Relaxed structures: ZnSe0.25Te0.75/MgS0.1875Se0.8125 on ZnSe0.25Te0.75(001)

Each layer is strained to the substrate's lattice, and an alloy is one quasirandom cell.

Bulk MgS0.1875Se0.8125, strained in its (001) plane (16 Mg, 3 S and 13 Se atoms), relaxed in r2SCAN+rVV10:
32
Lattice="8.4527 0 0 0 8.4527 0 0 0 11.463" pbc="T T T"
Mg 0.006 4.236 0.708
Mg 4.217 4.228 0.718
Mg 4.153 0.015 0.796
Mg 0.059 8.45 0.774
S 2.097 0.01 2.173
Se 6.345 0.016 2.166
Se 2.104 4.217 2.176
Se 6.347 4.214 2.176
Mg 2.112 6.398 3.535
Mg 2.054 2.053 3.575
Mg 6.343 6.351 3.607
Mg 6.404 2.103 3.664
S 0.03 2.082 5.009
Se 4.201 2.082 5.001
Se 0.026 6.359 5.027
Se 4.203 6.361 5.022
Mg 0.064 0.06 6.448
Mg 0.02 4.151 6.363
Mg 4.212 4.21 6.422
Mg 4.167 0.005 6.505
Se 6.356 4.211 7.848
S 2.102 0.012 7.86
Se 6.355 0.015 7.857
Se 2.1 4.214 7.863
Mg 2.111 6.399 9.233
Mg 2.112 2.053 9.257
Mg 6.34 2.111 9.338
Mg 6.341 6.343 9.302
Se 0.023 6.364 10.737
Se 4.203 6.37 10.746
Se 0.026 2.095 10.754
Se 4.2 2.096 10.752

A superlattice of the two layers (24 Mg, 5 S, 25 Se, 18 Te and 24 Zn atoms), relaxed in r2SCAN:
96
Lattice="8.4527 0 0 0 8.4527 0 0 0 35.1744" pbc="T T T"
Zn 0.027 4.156 0.608
Zn 0.083 0.062 0.713
Zn 4.199 4.204 0.68
Zn 4.129 0.026 0.789
Se 2.079 0.029 2.198
Te 6.363 0.025 2.195
Te 2.084 4.208 2.205
Te 6.366 4.199 2.164
Zn 2.088 6.442 3.616
Zn 2.026 2.025 3.687
Zn 6.355 6.333 3.683
Zn 6.437 2.116 3.765
Se 0.02 2.1 5.175
Te 4.213 2.096 5.17
Te 0.013 6.35 5.22
Te 4.208 6.352 5.188
Zn 0.011 4.109 6.648
Zn 4.227 0.015 6.745
Zn 0 0.115 6.658
Zn 4.215 4.206 6.715
Te 2.094 0.049 8.25
Te 6.36 0.05 8.248
Te 2.097 4.172 8.246
Te 6.354 4.173 8.245
Zn 2.102 6.334 9.71
Zn 6.355 6.347 9.721
Zn 2.114 2.112 9.884
Zn 6.335 2.098 9.896
Se 0.012 2.094 11.246
Se 4.212 2.094 11.246
Te 4.218 6.35 11.256
Te 0.012 6.352 11.263
Zn 0.087 0.101 12.73
Zn 4.135 0.11 12.738
Zn 4.23 4.109 12.677
Zn 8.449 4.119 12.658
Se 2.102 0.059 14.185
Te 6.347 0.055 14.193
Te 2.103 4.181 14.2
Te 6.351 4.171 14.227
Zn 2.116 6.444 15.58
Zn 2.039 2.027 15.718
Zn 6.331 6.36 15.685
Zn 6.434 2.089 15.837
Se 0.042 2.077 17.208
Te 4.201 2.081 17.23
Te 0.029 6.373 17.171
Te 4.193 6.375 17.201
Mg 0.074 0.098 18.847
Mg 0.015 4.125 18.755
Mg 4.214 4.224 18.918
Mg 4.157 0.008 19.006
S 2.067 0.031 20.319
Se 6.388 0.03 20.295
Se 2.063 4.2 20.309
Se 6.389 4.198 20.295
Mg 2.04 2.056 21.74
Mg 6.375 6.35 21.715
Mg 2.074 6.401 21.652
Mg 6.416 2.102 21.803
Se 4.206 2.093 23.129
Se 4.204 6.365 23.097
S 0.024 2.092 23.168
Se 0.021 6.363 23.173
Mg 0.014 4.165 24.516
Mg 4.216 4.235 24.538
Mg 0.063 0.064 24.585
Mg 4.162 8.45 24.608
S 2.108 0.011 25.979
Se 6.344 0.009 25.97
Se 2.11 4.221 25.987
Se 6.346 4.22 25.977
Mg 2.118 2.052 27.375
Mg 6.336 2.104 27.441
Mg 2.108 6.406 27.361
Mg 6.341 6.352 27.428
Se 0.021 2.092 28.857
Se 4.206 2.093 28.863
Se 0.02 6.361 28.853
Se 4.204 6.363 28.862
Mg 0.005 4.229 30.283
Mg 4.22 4.221 30.298
Mg 0.058 8.45 30.345
Mg 4.165 0.009 30.361
S 2.103 0.012 31.725
Se 6.346 0.012 31.734
Se 2.105 4.216 31.744
Se 6.346 4.215 31.758
Mg 2.047 2.045 33.133
Mg 2.116 6.408 33.089
Mg 6.405 2.094 33.23
Mg 6.335 6.358 33.186
S 0.036 2.078 34.562
Se 4.189 2.08 34.555
Se 0.035 6.369 34.57
Se 4.189 6.373 34.601
